Relaxed structures: MgAl2Se4 on GaSe

In the stack, the two sheets are strained by up to about 3% to share a cell.

The stack (Al14Ga14Mg7Se42), relaxed in r2SCAN+rVV10:
77
Lattice="10.0831 0 0 -5.0416 8.7323 0 0 0 31.8839" pbc="T T F"
Se 4.32 0.829 7.025
Se 0.72 2.081 7.02
Se 7.202 3.328 7.025
Se 3.599 4.574 7.023
Se 0.001 5.821 7.023
Se -3.601 7.068 7.018
Se 2.881 8.315 7.021
Ga 0.002 0 8.153
Ga 6.482 1.245 8.156
Ga 2.879 2.495 8.158
Ga -0.719 3.742 8.157
Ga 5.76 4.992 8.158
Ga 2.161 6.239 8.157
Ga -1.443 7.482 8.156
Ga 0.004 0.001 10.589
Ga 6.487 1.25 10.586
Ga 2.88 2.49 10.59
Ga -0.713 3.746 10.592
Ga 5.752 4.995 10.589
Ga 2.157 6.24 10.593
Ga -1.443 7.474 10.589
Se 4.328 0.822 11.71
Se 0.72 2.076 11.734
Se 7.197 3.338 11.711
Se 3.592 4.568 11.726
Se 0.002 5.823 11.739
Se -3.606 7.069 11.735
Se 2.89 8.323 11.725
Se 0.306 0.168 15.277
Se 3.907 1.426 15.308
Se 7.515 2.655 15.305
Se 1.032 3.915 15.275
Se 4.641 5.164 15.291
Se -1.852 6.407 15.279
Se 1.743 7.65 15.287
Al 8.233 0.576 16.368
Al 1.742 1.837 16.368
Al 5.354 3.085 16.376
Al -1.125 4.329 16.364
Al 2.471 5.574 16.371
Al 6.074 6.827 16.365
Al -0.414 8.067 16.368
Se 8.229 0.585 18.647
Se 1.746 1.826 18.647
Se -1.126 4.325 18.643
Se 6.079 6.831 18.644
Se -0.415 8.073 18.646
Se 5.355 3.087 18.653
Se 2.471 5.574 18.651
Mg 0.291 0.16 20.112
Mg 3.916 1.429 20.098
Mg 7.515 2.667 20.102
Mg 1.026 3.892 20.108
Mg 4.654 5.171 20.106
Mg -1.839 6.399 20.099
Mg 1.74 7.67 20.105
Se -2.571 8.486 21.548
Se 6.071 1.007 21.556
Se -0.413 2.245 21.557
Se 3.195 3.503 21.553
Se 6.799 4.743 21.556
Se 0.314 5.987 21.553
Se 3.903 7.238 21.555
Al 6.071 0.999 23.835
Al -0.41 2.25 23.836
Al 3.19 3.496 23.831
Al 6.792 4.743 23.835
Al 0.309 5.992 23.831
Al 3.912 7.241 23.834
Al -2.57 8.486 23.827
Se 0.311 0.171 24.913
Se 3.911 1.416 24.913
Se 7.511 2.664 24.913
Se 1.03 3.914 24.913
Se 4.631 5.16 24.911
Se -1.851 6.408 24.911
Se 1.75 7.654 24.913
